Relaxed structures from a DFT study of the reaction Ge2H6(g) → Ge2H5* + H* (dissociative adsorption) at neighbouring atoms of two dimers in one row (bare Ge and bare Ge) on clean Si(001)-2×1

They can include metastable forms and reference structures, such as a clean host or a free molecule. Learned potentials proposed many of the starting structures, and made any amorphous part.

A slab (Ge4H38Si110), relaxed in r2SCAN+rVV10 with the first 64 atoms held:
152
Lattice="15.3748 0 0 0 15.3748 0 0 0 27.5" pbc="T T F"
H 1.922 0.789 6
H 5.766 0.789 6
H 9.609 0.789 6
H 13.453 0.789 6
H 1.922 3.055 6
H 5.766 3.055 6
H 9.609 3.055 6
H 13.453 3.055 6
H 1.922 4.633 6
H 5.766 4.633 6
H 9.609 4.633 6
H 13.453 4.633 6
H 1.922 6.899 6
H 5.766 6.899 6
H 9.609 6.899 6
H 13.453 6.899 6
H 1.922 8.476 6
H 5.766 8.476 6
H 9.609 8.476 6
H 13.453 8.476 6
H 1.922 10.742 6
H 5.766 10.742 6
H 9.609 10.742 6
H 13.453 10.742 6
H 1.922 12.32 6
H 5.766 12.32 6
H 9.609 12.32 6
H 13.453 12.32 6
H 1.922 14.586 6
H 5.766 14.586 6
H 9.609 14.586 6
H 13.453 14.586 6
Si 1.922 1.922 6.968
Si 5.766 1.922 6.968
Si 9.609 1.922 6.968
Si 13.453 1.922 6.968
Si 1.922 5.766 6.968
Si 5.766 5.766 6.968
Si 9.609 5.766 6.968
Si 13.453 5.766 6.968
Si 1.922 9.609 6.968
Si 5.766 9.609 6.968
Si 9.609 9.609 6.968
Si 13.453 9.609 6.968
Si 1.922 13.453 6.968
Si 5.766 13.453 6.968
Si 9.609 13.453 6.968
Si 13.453 13.453 6.968
Si 0 1.922 8.327
Si 3.844 1.922 8.327
Si 7.687 1.922 8.327
Si 11.531 1.922 8.327
Si 0 5.766 8.327
Si 3.844 5.766 8.327
Si 7.687 5.766 8.327
Si 11.531 5.766 8.327
Si 0 9.609 8.327
Si 3.844 9.609 8.327
Si 7.687 9.609 8.327
Si 11.531 9.609 8.327
Si 0 13.453 8.327
Si 3.844 13.453 8.327
Si 7.687 13.453 8.327
Si 11.531 13.453 8.327
Si 3.904 0.001 9.679
Si 15.358 0 9.686
Si 3.857 3.841 9.681
Si 7.633 3.843 9.68
Si 11.559 3.844 9.69
Si 15.318 3.844 9.689
Si 3.891 7.686 9.677
Si 7.676 7.689 9.687
Si 11.591 7.688 9.685
Si 15.342 7.686 9.677
Si 3.859 11.535 9.68
Si 7.632 11.532 9.68
Si 11.56 11.531 9.688
Si 15.318 11.532 9.686
Si 7.671 15.373 9.69
Si 11.591 15.373 9.685
Si 1.953 0.001 10.941
Si 9.587 3.845 10.942
Si 1.932 7.686 10.929
Si 1.899 11.537 10.949
Si 9.589 11.532 10.939
Si 1.901 3.84 10.953
Si 9.64 7.694 10.955
Si 9.639 15.366 10.953
Si 5.786 0.001 11.139
Si 13.479 0.001 11.141
Si 5.738 3.832 11.124
Si 5.782 7.686 11.121
Si 13.472 7.686 11.147
Si 5.738 11.544 11.124
Si 13.435 3.853 11.158
Si 13.436 11.522 11.153
Si 1.921 1.915 12.278
Si 9.604 1.921 12.269
Si 1.855 5.773 12.259
Si 9.612 5.763 12.274
Si 1.853 9.604 12.25
Si 9.613 9.624 12.279
Si 9.6 13.439 12.282
Si 1.921 13.46 12.275
Si 5.756 1.922 12.548
Si 5.777 5.759 12.515
Si 5.775 9.613 12.509
Si 5.757 13.456 12.548
Si 13.452 13.455 12.547
Si 13.448 1.92 12.553
Si 13.469 5.774 12.574
Si 13.473 9.601 12.565
Si 3.737 5.765 13.736
Si 3.732 9.608 13.724
Si 3.737 1.798 13.817
Si 11.418 1.82 13.805
Si 0.1 2.016 13.81
Si 7.782 2.027 13.798
Si 7.79 5.623 13.775
Si 0.127 5.795 13.837
Si 11.429 5.889 13.816
Si 11.44 9.495 13.814
Si 0.127 9.582 13.831
Si 7.783 9.75 13.769
Si 7.774 13.349 13.807
Si 0.101 13.358 13.808
Si 11.428 13.544 13.807
Si 3.736 13.575 13.815
Si 1.001 0 14.549
Si 2.787 3.796 14.529
Si 10.534 3.857 14.527
Si 2.782 11.577 14.524
Si 8.658 15.372 14.52
Si 2.746 7.69 14.649
Ge 8.605 7.691 14.649
Si 10.56 11.516 14.555
Si 8.307 3.835 15.25
Si 0.588 3.88 15.198
Si 0.581 11.494 15.197
Si 10.877 15.37 15.246
Si 0.491 7.692 15.253
Si 10.953 7.693 15.321
Si 3.228 15.373 15.286
Ge 8.258 11.53 15.39
H 3.753 7.567 16.282
H 7.546 7.997 16.422
H 4.447 9.75 17.218
H 6.729 5.844 17.36
Ge 4.496 8.255 17.497
Ge 6.728 7.348 17.581
H 3.667 7.889 18.72
H 7.423 7.723 18.881

A slab (Ge4H38Si110), relaxed in r2SCAN+rVV10 with the first 64 atoms held:
152
Lattice="15.3748 0 0 0 15.3748 0 0 0 27.5" pbc="T T F"
H 1.922 0.789 6
H 5.766 0.789 6
H 9.609 0.789 6
H 13.453 0.789 6
H 1.922 3.055 6
H 5.766 3.055 6
H 9.609 3.055 6
H 13.453 3.055 6
H 1.922 4.633 6
H 5.766 4.633 6
H 9.609 4.633 6
H 13.453 4.633 6
H 1.922 6.899 6
H 5.766 6.899 6
H 9.609 6.899 6
H 13.453 6.899 6
H 1.922 8.476 6
H 5.766 8.476 6
H 9.609 8.476 6
H 13.453 8.476 6
H 1.922 10.742 6
H 5.766 10.742 6
H 9.609 10.742 6
H 13.453 10.742 6
H 1.922 12.32 6
H 5.766 12.32 6
H 9.609 12.32 6
H 13.453 12.32 6
H 1.922 14.586 6
H 5.766 14.586 6
H 9.609 14.586 6
H 13.453 14.586 6
Si 1.922 1.922 6.968
Si 5.766 1.922 6.968
Si 9.609 1.922 6.968
Si 13.453 1.922 6.968
Si 1.922 5.766 6.968
Si 5.766 5.766 6.968
Si 9.609 5.766 6.968
Si 13.453 5.766 6.968
Si 1.922 9.609 6.968
Si 5.766 9.609 6.968
Si 9.609 9.609 6.968
Si 13.453 9.609 6.968
Si 1.922 13.453 6.968
Si 5.766 13.453 6.968
Si 9.609 13.453 6.968
Si 13.453 13.453 6.968
Si 0 1.922 8.327
Si 3.844 1.922 8.327
Si 7.687 1.922 8.327
Si 11.531 1.922 8.327
Si 0 5.766 8.327
Si 3.844 5.766 8.327
Si 7.687 5.766 8.327
Si 11.531 5.766 8.327
Si 0 9.609 8.327
Si 3.844 9.609 8.327
Si 7.687 9.609 8.327
Si 11.531 9.609 8.327
Si 0 13.453 8.327
Si 3.844 13.453 8.327
Si 7.687 13.453 8.327
Si 11.531 13.453 8.327
Si 3.905 0.001 9.68
Si 7.67 -0.001 9.691
Si 11.59 -0.001 9.683
Si 15.36 0.001 9.685
Si 3.857 3.84 9.681
Si 7.632 3.843 9.681
Si 11.559 3.844 9.687
Si 15.317 3.844 9.687
Si 3.892 7.687 9.678
Si 7.674 7.689 9.688
Si 11.59 7.689 9.685
Si 15.342 7.687 9.677
Si 3.86 11.534 9.681
Si 7.632 11.532 9.681
Si 11.56 11.53 9.688
Si 15.32 11.53 9.687
Si 1.954 -0.001 10.942
Si 9.588 3.842 10.94
Si 1.932 7.687 10.929
Si 9.588 11.53 10.941
Si 1.899 3.838 10.951
Si 9.64 7.697 10.955
Si 1.902 11.534 10.952
Si 9.639 15.369 10.953
Si 5.786 0.002 11.143
Si 13.479 0.001 11.136
Si 5.737 3.831 11.126
Si 5.781 7.688 11.124
Si 13.472 7.686 11.144
Si 5.738 11.545 11.128
Si 13.434 3.854 11.153
Si 13.437 11.519 11.151
Si 1.919 1.915 12.277
Si 9.607 1.923 12.273
Si 1.852 5.771 12.254
Si 9.617 5.762 12.267
Si 1.855 9.601 12.258
Si 9.608 9.624 12.287
Si 9.603 13.441 12.278
Si 1.922 13.458 12.277
Si 13.447 1.92 12.545
Si 5.773 5.758 12.517
Si 5.777 9.614 12.517
Si 13.455 13.454 12.54
Si 5.755 1.924 12.556
Si 13.468 5.775 12.568
Si 13.474 9.598 12.565
Si 5.758 13.458 12.553
Si 3.728 5.766 13.734
Si 3.734 9.613 13.735
Si 3.731 1.803 13.822
Si 11.425 1.824 13.806
Si 0.094 2.014 13.804
Si 7.785 2.03 13.805
Si 7.794 5.618 13.762
Si 0.122 5.795 13.831
Si 11.431 5.89 13.812
Si 11.442 9.493 13.814
Si 0.126 9.577 13.836
Si 7.782 9.75 13.786
Si 0.098 13.355 13.804
Si 7.781 13.357 13.805
Si 11.434 13.545 13.799
Si 3.734 13.576 13.82
Si 8.672 0.003 14.52
Si 2.768 3.799 14.53
Si 10.543 3.86 14.533
Si 2.778 11.58 14.532
Si 0.989 15.373 14.549
Ge 8.608 7.684 14.643
Si 10.57 11.518 14.551
Si 2.745 7.69 14.653
Si 0.563 3.879 15.195
Si 0.575 11.493 15.198
Si 10.893 15.37 15.245
Si 3.215 0.001 15.286
Si 8.31 3.844 15.251
Si 0.489 7.683 15.256
Si 10.954 7.691 15.32
Ge 8.273 11.544 15.393
H 3.759 7.845 16.269
H 7.469 7.351 16.384
H 4.294 5.66 17.286
Ge 4.434 7.155 17.523
Ge 6.716 7.923 17.622
H 6.783 9.44 17.551
H 3.601 7.611 18.714
H 7.414 7.389 18.864

A slab (Ge4H38Si110), relaxed in r2SCAN+rVV10 with the first 64 atoms held:
152
Lattice="15.3748 0 0 0 15.3748 0 0 0 27.5" pbc="T T F"
H 1.922 0.789 6
H 5.766 0.789 6
H 9.609 0.789 6
H 13.453 0.789 6
H 1.922 3.055 6
H 5.766 3.055 6
H 9.609 3.055 6
H 13.453 3.055 6
H 1.922 4.633 6
H 5.766 4.633 6
H 9.609 4.633 6
H 13.453 4.633 6
H 1.922 6.899 6
H 5.766 6.899 6
H 9.609 6.899 6
H 13.453 6.899 6
H 1.922 8.476 6
H 5.766 8.476 6
H 9.609 8.476 6
H 13.453 8.476 6
H 1.922 10.742 6
H 5.766 10.742 6
H 9.609 10.742 6
H 13.453 10.742 6
H 1.922 12.32 6
H 5.766 12.32 6
H 9.609 12.32 6
H 13.453 12.32 6
H 1.922 14.586 6
H 5.766 14.586 6
H 9.609 14.586 6
H 13.453 14.586 6
Si 1.922 1.922 6.968
Si 5.766 1.922 6.968
Si 9.609 1.922 6.968
Si 13.453 1.922 6.968
Si 1.922 5.766 6.968
Si 5.766 5.766 6.968
Si 9.609 5.766 6.968
Si 13.453 5.766 6.968
Si 1.922 9.609 6.968
Si 5.766 9.609 6.968
Si 9.609 9.609 6.968
Si 13.453 9.609 6.968
Si 1.922 13.453 6.968
Si 5.766 13.453 6.968
Si 9.609 13.453 6.968
Si 13.453 13.453 6.968
Si 0 1.922 8.327
Si 3.844 1.922 8.327
Si 7.687 1.922 8.327
Si 11.531 1.922 8.327
Si 0 5.766 8.327
Si 3.844 5.766 8.327
Si 7.687 5.766 8.327
Si 11.531 5.766 8.327
Si 0 9.609 8.327
Si 3.844 9.609 8.327
Si 7.687 9.609 8.327
Si 11.531 9.609 8.327
Si 0 13.453 8.327
Si 3.844 13.453 8.327
Si 7.687 13.453 8.327
Si 11.531 13.453 8.327
Si 3.907 0.001 9.679
Si 11.592 -0.001 9.687
Si 15.358 0.001 9.686
Si 3.858 3.843 9.683
Si 7.628 3.845 9.683
Si 11.547 3.842 9.685
Si 15.308 3.843 9.681
Si 3.908 7.687 9.679
Si 7.675 7.689 9.687
Si 11.591 7.688 9.686
Si 15.355 7.688 9.683
Si 3.861 11.531 9.684
Si 7.628 11.53 9.684
Si 11.55 11.532 9.684
Si 15.312 11.531 9.681
Si 7.674 15.373 9.686
Si 1.954 0.003 10.939
Si 1.888 3.843 10.937
Si 9.582 3.845 10.946
Si 1.951 7.69 10.932
Si 1.891 11.533 10.94
Si 9.585 11.529 10.944
Si 9.64 7.695 10.954
Si 9.639 15.367 10.954
Si 5.793 0.001 11.135
Si 13.482 0.001 11.144
Si 5.736 3.842 11.135
Si 13.424 3.841 11.142
Si 5.794 7.686 11.136
Si 13.481 7.686 11.141
Si 5.738 11.531 11.138
Si 13.427 11.533 11.139
Si 1.921 1.924 12.269
Si 9.604 1.921 12.272
Si 1.914 5.769 12.256
Si 9.607 5.765 12.273
Si 1.922 9.608 12.264
Si 9.605 9.621 12.283
Si 9.602 13.441 12.281
Si 1.923 13.455 12.266
Si 5.766 1.922 12.543
Si 5.764 5.763 12.542
Si 13.443 5.762 12.547
Si 5.768 9.606 12.542
Si 13.448 9.612 12.542
Si 5.766 13.457 12.541
Si 13.452 1.921 12.555
Si 13.455 13.453 12.55
Si 3.743 1.814 13.799
Si 11.42 1.814 13.804
Si 0.109 2.028 13.81
Si 7.785 2.028 13.806
Si 7.795 5.634 13.776
Si 0.1 5.65 13.794
Si 3.731 5.874 13.78
Si 11.424 5.892 13.811
Si 3.742 9.502 13.795
Si 11.435 9.493 13.814
Si 0.102 9.719 13.794
Si 7.792 9.735 13.783
Si 0.11 13.349 13.803
Si 7.778 13.35 13.809
Si 11.428 13.542 13.807
Si 3.743 13.565 13.796
Si 1.003 0.001 14.538
Si 2.861 3.844 14.528
Si 10.545 3.854 14.523
Si 0.972 7.684 14.521
Si 2.864 11.533 14.528
Si 10.551 11.515 14.548
Si 8.662 15.373 14.523
Ge 8.597 7.686 14.717
Si 8.322 3.845 15.244
Si 3.196 7.683 15.238
Si 10.882 15.367 15.249
Si 3.229 0.001 15.262
Si 0.641 3.847 15.263
Si 10.984 7.69 15.333
Si 0.643 11.529 15.253
Ge 8.26 11.529 15.391
H 5.268 5.105 16.345
H 7.949 7.567 16.48
H 5.886 8.92 16.56
Ge 6.65 7.874 17.357
Ge 5.546 5.762 17.691
H 4.241 6.016 18.432
H 6.468 4.881 18.521
H 7.248 8.491 18.618

A slab (Ge4H38Si110), relaxed in r2SCAN+rVV10 with the first 64 atoms held:
152
Lattice="15.3748 0 0 0 15.3748 0 0 0 27.5" pbc="T T F"
H 1.922 0.789 6
H 5.766 0.789 6
H 9.609 0.789 6
H 13.453 0.789 6
H 1.922 3.055 6
H 5.766 3.055 6
H 9.609 3.055 6
H 13.453 3.055 6
H 1.922 4.633 6
H 5.766 4.633 6
H 9.609 4.633 6
H 13.453 4.633 6
H 1.922 6.899 6
H 5.766 6.899 6
H 9.609 6.899 6
H 13.453 6.899 6
H 1.922 8.476 6
H 5.766 8.476 6
H 9.609 8.476 6
H 13.453 8.476 6
H 1.922 10.742 6
H 5.766 10.742 6
H 9.609 10.742 6
H 13.453 10.742 6
H 1.922 12.32 6
H 5.766 12.32 6
H 9.609 12.32 6
H 13.453 12.32 6
H 1.922 14.586 6
H 5.766 14.586 6
H 9.609 14.586 6
H 13.453 14.586 6
Si 1.922 1.922 6.968
Si 5.766 1.922 6.968
Si 9.609 1.922 6.968
Si 13.453 1.922 6.968
Si 1.922 5.766 6.968
Si 5.766 5.766 6.968
Si 9.609 5.766 6.968
Si 13.453 5.766 6.968
Si 1.922 9.609 6.968
Si 5.766 9.609 6.968
Si 9.609 9.609 6.968
Si 13.453 9.609 6.968
Si 1.922 13.453 6.968
Si 5.766 13.453 6.968
Si 9.609 13.453 6.968
Si 13.453 13.453 6.968
Si 0 1.922 8.327
Si 3.844 1.922 8.327
Si 7.687 1.922 8.327
Si 11.531 1.922 8.327
Si 0 5.766 8.327
Si 3.844 5.766 8.327
Si 7.687 5.766 8.327
Si 11.531 5.766 8.327
Si 0 9.609 8.327
Si 3.844 9.609 8.327
Si 7.687 9.609 8.327
Si 11.531 9.609 8.327
Si 0 13.453 8.327
Si 3.844 13.453 8.327
Si 7.687 13.453 8.327
Si 11.531 13.453 8.327
Si 3.882 0 9.676
Si 7.65 0 9.678
Si 11.568 0.001 9.7
Si 15.337 0.001 9.695
Si 3.871 3.84 9.682
Si 7.649 3.845 9.69
Si 11.573 3.844 9.676
Si 15.332 3.842 9.669
Si 3.88 7.688 9.671
Si 7.652 7.689 9.673
Si 11.578 7.69 9.693
Si 15.34 7.688 9.69
Si 3.874 11.533 9.687
Si 7.66 11.525 9.704
Si 11.572 11.527 9.685
Si 15.331 11.533 9.671
Si 1.903 3.844 10.937
Si 9.622 3.835 10.946
Si 1.932 7.692 10.944
Si 9.606 7.702 10.941
Si 1.902 11.537 10.938
Si 1.932 15.372 10.947
Si 9.633 11.519 10.978
Si 9.597 15.36 10.955
Si 5.752 3.828 11.134
Si 13.457 3.836 11.118
Si 5.765 7.688 11.108
Si 5.758 11.543 11.142
Si 13.459 11.543 11.126
Si 5.765 15.371 11.12
Si 13.463 7.7 11.161
Si 13.455 15.368 11.166
Si 9.614 5.777 12.246
Si 1.915 1.926 12.264
Si 9.606 1.918 12.282
Si 1.919 5.766 12.262
Si 1.913 9.615 12.261
Si 9.604 9.581 12.318
Si 9.595 13.448 12.292
Si 1.918 13.454 12.272
Si 5.757 1.907 12.541
Si 13.48 5.749 12.528
Si 5.724 5.764 12.506
Si 5.737 9.601 12.515
Si 5.769 13.471 12.549
Si 13.454 1.935 12.553
Si 13.485 9.643 12.553
Si 13.458 13.438 12.569
Si 7.753 5.753 13.72
Si 3.734 1.815 13.793
Si 7.772 1.78 13.813
Si 0.107 2.035 13.803
Si 11.425 2.029 13.809
Si 0.116 5.659 13.805
Si 11.45 5.653 13.761
Si 3.729 5.879 13.798
Si 3.718 9.515 13.754
Si 7.749 9.634 13.753
Si 0.131 9.756 13.83
Si 11.473 9.793 13.834
Si 0.12 13.315 13.826
Si 11.418 13.341 13.818
Si 7.799 13.539 13.782
Si 3.728 13.552 13.766
Si 2.861 3.844 14.534
Si 8.685 3.783 14.525
Si 0.989 7.705 14.52
Si 10.764 7.725 14.537
Si 0.976 15.365 14.516
Si 10.533 15.37 14.533
Si 3 11.533 14.723
Ge 8.378 7.682 14.979
Ge 8.386 11.564 15.012
Si 10.903 3.859 15.248
Si 3.217 7.712 15.229
Si 8.307 15.347 15.238
Si 3.196 15.368 15.218
Si 0.64 3.845 15.263
Si 10.888 11.563 15.327
Si 0.66 11.537 15.351
H 3.984 11.287 16.153
H 8.03 7.619 16.469
H 4.57 13.525 17.023
Ge 7.228 11.423 17.146
Ge 4.883 12.054 17.282
H 7.279 10.009 17.732
H 7.804 12.375 18.202
H 4.159 11.573 18.539

A slab (Ge4H38Si110), relaxed in r2SCAN+rVV10 with the first 64 atoms held:
152
Lattice="15.3748 0 0 0 15.3748 0 0 0 27.5" pbc="T T F"
H 1.922 0.789 6
H 5.766 0.789 6
H 9.609 0.789 6
H 13.453 0.789 6
H 1.922 3.055 6
H 5.766 3.055 6
H 9.609 3.055 6
H 13.453 3.055 6
H 1.922 4.633 6
H 5.766 4.633 6
H 9.609 4.633 6
H 13.453 4.633 6
H 1.922 6.899 6
H 5.766 6.899 6
H 9.609 6.899 6
H 13.453 6.899 6
H 1.922 8.476 6
H 5.766 8.476 6
H 9.609 8.476 6
H 13.453 8.476 6
H 1.922 10.742 6
H 5.766 10.742 6
H 9.609 10.742 6
H 13.453 10.742 6
H 1.922 12.32 6
H 5.766 12.32 6
H 9.609 12.32 6
H 13.453 12.32 6
H 1.922 14.586 6
H 5.766 14.586 6
H 9.609 14.586 6
H 13.453 14.586 6
Si 1.922 1.922 6.968
Si 5.766 1.922 6.968
Si 9.609 1.922 6.968
Si 13.453 1.922 6.968
Si 1.922 5.766 6.968
Si 5.766 5.766 6.968
Si 9.609 5.766 6.968
Si 13.453 5.766 6.968
Si 1.922 9.609 6.968
Si 5.766 9.609 6.968
Si 9.609 9.609 6.968
Si 13.453 9.609 6.968
Si 1.922 13.453 6.968
Si 5.766 13.453 6.968
Si 9.609 13.453 6.968
Si 13.453 13.453 6.968
Si 0 1.922 8.327
Si 3.844 1.922 8.327
Si 7.687 1.922 8.327
Si 11.531 1.922 8.327
Si 0 5.766 8.327
Si 3.844 5.766 8.327
Si 7.687 5.766 8.327
Si 11.531 5.766 8.327
Si 0 9.609 8.327
Si 3.844 9.609 8.327
Si 7.687 9.609 8.327
Si 11.531 9.609 8.327
Si 0 13.453 8.327
Si 3.844 13.453 8.327
Si 7.687 13.453 8.327
Si 11.531 13.453 8.327
Si 3.883 0 9.675
Si 7.651 0 9.677
Si 11.57 0.002 9.698
Si 15.337 0.002 9.694
Si 3.871 3.84 9.682
Si 7.649 3.845 9.69
Si 11.573 3.845 9.676
Si 15.332 3.841 9.669
Si 3.88 7.688 9.673
Si 7.652 7.689 9.675
Si 11.576 7.69 9.695
Si 15.34 7.688 9.69
Si 3.874 11.533 9.687
Si 7.66 11.525 9.703
Si 11.572 11.527 9.684
Si 15.331 11.532 9.671
Si 1.904 3.838 10.937
Si 9.622 3.844 10.946
Si 1.932 7.693 10.946
Si 9.605 7.71 10.946
Si 1.902 11.533 10.938
Si 1.933 15.373 10.945
Si 9.632 11.525 10.976
Si 9.599 15.368 10.952
Si 5.753 3.827 11.134
Si 13.457 3.834 11.118
Si 5.765 7.689 11.111
Si 5.759 11.541 11.142
Si 13.459 11.542 11.126
Si 5.766 15.372 11.117
Si 13.462 7.7 11.161
Si 13.456 15.367 11.165
Si 1.92 1.922 12.27
Si 9.609 1.926 12.277
Si 1.914 5.762 12.256
Si 9.613 5.785 12.253
Si 1.917 9.613 12.267
Si 9.6 9.592 12.321
Si 1.913 13.452 12.265
Si 9.599 13.456 12.288
Si 5.757 1.905 12.541
Si 13.476 5.746 12.527
Si 5.725 5.762 12.506
Si 5.736 9.602 12.521
Si 5.771 13.471 12.542
Si 13.458 1.932 12.554
Si 13.482 9.642 12.553
Si 13.46 13.437 12.569
Si 7.751 5.755 13.728
Si 3.728 13.553 13.75
Si 3.739 1.798 13.805
Si 7.775 1.783 13.806
Si 0.111 2.025 13.808
Si 11.427 2.026 13.804
Si 0.113 5.649 13.799
Si 11.45 5.648 13.768
Si 3.724 5.863 13.787
Si 3.719 9.515 13.768
Si 7.748 9.639 13.762
Si 0.128 9.756 13.828
Si 11.469 9.785 13.833
Si 0.122 13.315 13.827
Si 11.42 13.334 13.817
Si 7.802 13.541 13.773
Si 2.861 3.829 14.534
Si 8.686 3.784 14.527
Si 0.977 7.699 14.51
Si 10.766 7.717 14.548
Si 0.989 15.358 14.526
Si 10.537 15.365 14.523
Si 2.999 11.54 14.719
Ge 8.377 7.684 14.986
Ge 8.386 11.571 15.013
Si 10.905 3.852 15.25
Si 3.199 7.69 15.213
Si 3.216 15.346 15.235
Si 8.315 15.35 15.225
Si 0.641 3.84 15.263
Si 10.888 11.559 15.329
Si 0.661 11.535 15.351
H 3.989 11.793 16.149
H 8.022 7.636 16.476
H 4.584 9.561 17.019
Ge 7.238 11.651 17.156
Ge 4.888 11.035 17.28
H 7.322 13.032 17.804
H 7.799 10.632 18.159
H 4.158 11.502 18.538

A slab (Ge4H38Si110), relaxed in r2SCAN+rVV10 with the first 64 atoms held:
152
Lattice="15.3748 0 0 0 15.3748 0 0 0 27.5" pbc="T T F"
H 1.922 0.789 6
H 5.766 0.789 6
H 9.609 0.789 6
H 13.453 0.789 6
H 1.922 3.055 6
H 5.766 3.055 6
H 9.609 3.055 6
H 13.453 3.055 6
H 1.922 4.633 6
H 5.766 4.633 6
H 9.609 4.633 6
H 13.453 4.633 6
H 1.922 6.899 6
H 5.766 6.899 6
H 9.609 6.899 6
H 13.453 6.899 6
H 1.922 8.476 6
H 5.766 8.476 6
H 9.609 8.476 6
H 13.453 8.476 6
H 1.922 10.742 6
H 5.766 10.742 6
H 9.609 10.742 6
H 13.453 10.742 6
H 1.922 12.32 6
H 5.766 12.32 6
H 9.609 12.32 6
H 13.453 12.32 6
H 1.922 14.586 6
H 5.766 14.586 6
H 9.609 14.586 6
H 13.453 14.586 6
Si 1.922 1.922 6.968
Si 5.766 1.922 6.968
Si 9.609 1.922 6.968
Si 13.453 1.922 6.968
Si 1.922 5.766 6.968
Si 5.766 5.766 6.968
Si 9.609 5.766 6.968
Si 13.453 5.766 6.968
Si 1.922 9.609 6.968
Si 5.766 9.609 6.968
Si 9.609 9.609 6.968
Si 13.453 9.609 6.968
Si 1.922 13.453 6.968
Si 5.766 13.453 6.968
Si 9.609 13.453 6.968
Si 13.453 13.453 6.968
Si 0 1.922 8.327
Si 3.844 1.922 8.327
Si 7.687 1.922 8.327
Si 11.531 1.922 8.327
Si 0 5.766 8.327
Si 3.844 5.766 8.327
Si 7.687 5.766 8.327
Si 11.531 5.766 8.327
Si 0 9.609 8.327
Si 3.844 9.609 8.327
Si 7.687 9.609 8.327
Si 11.531 9.609 8.327
Si 0 13.453 8.327
Si 3.844 13.453 8.327
Si 7.687 13.453 8.327
Si 11.531 13.453 8.327
Si 3.897 0.004 9.67
Si 7.668 -0.001 9.68
Si 11.595 0.002 9.675
Si 15.359 0.002 9.679
Si 3.864 3.843 9.69
Si 7.633 3.843 9.692
Si 11.539 3.841 9.691
Si 15.308 3.843 9.682
Si 3.908 7.685 9.679
Si 7.679 7.694 9.699
Si 11.583 7.691 9.693
Si 15.359 7.685 9.683
Si 3.863 11.53 9.682
Si 7.635 11.529 9.685
Si 11.553 11.526 9.68
Si 15.315 11.53 9.678
Si 1.951 0.004 10.936
Si 9.64 0.016 10.931
Si 1.889 3.844 10.939
Si 1.955 7.682 10.938
Si 1.894 11.53 10.938
Si 9.595 11.512 10.948
Si 9.582 3.852 10.97
Si 9.641 7.699 10.987
Si 5.777 0.019 11.117
Si 13.484 0.01 11.127
Si 5.742 3.849 11.149
Si 13.421 3.841 11.138
Si 5.788 7.675 11.14
Si 13.482 7.673 11.135
Si 5.741 11.523 11.135
Si 13.43 11.523 11.131
Si 9.64 13.452 12.219
Si 1.916 1.921 12.267
Si 9.604 1.915 12.287
Si 1.92 5.764 12.272
Si 9.587 5.769 12.299
Si 1.919 9.607 12.262
Si 9.595 9.637 12.334
Si 1.92 13.455 12.26
Si 13.435 1.921 12.548
Si 5.746 9.599 12.542
Si 13.463 9.596 12.531
Si 5.727 13.471 12.501
Si 13.466 13.457 12.514
Si 5.764 1.919 12.552
Si 5.781 5.764 12.57
Si 13.437 5.756 12.55
Si 7.787 13.485 13.657
Si 3.733 1.821 13.799
Si 11.416 1.791 13.817
Si 0.091 2.033 13.796
Si 7.793 2.014 13.808
Si 0.094 5.654 13.8
Si 7.811 5.693 13.816
Si 3.741 5.874 13.803
Si 11.416 5.859 13.812
Si 11.474 9.434 13.833
Si 3.728 9.495 13.802
Si 7.757 9.547 13.799
Si 0.105 9.708 13.793
Si 0.102 13.348 13.786
Si 3.729 13.568 13.802
Si 11.45 13.581 13.759
Si 0.971 0.005 14.526
Si 2.847 3.85 14.536
Si 10.524 3.828 14.523
Si 0.982 7.678 14.538
Si 2.846 11.53 14.525
Si 10.77 11.508 14.524
Si 8.626 0.016 14.719
Ge 8.377 11.559 14.939
Ge 8.447 7.641 15.072
Si 8.306 3.841 15.216
Si 0.62 11.533 15.243
Si 3.194 0.008 15.255
Si 0.621 3.842 15.258
Si 10.93 7.649 15.308
Si 3.206 7.684 15.263
Si 10.958 15.346 15.309
H 7.966 15.289 16.326
H 7.778 7.674 16.459
H 5.642 14.649 16.701
Ge 7.74 12.061 17.222
Ge 7.025 14.374 17.295
H 6.497 11.28 17.65
H 8.837 11.868 18.263
H 7.231 15.136 18.602
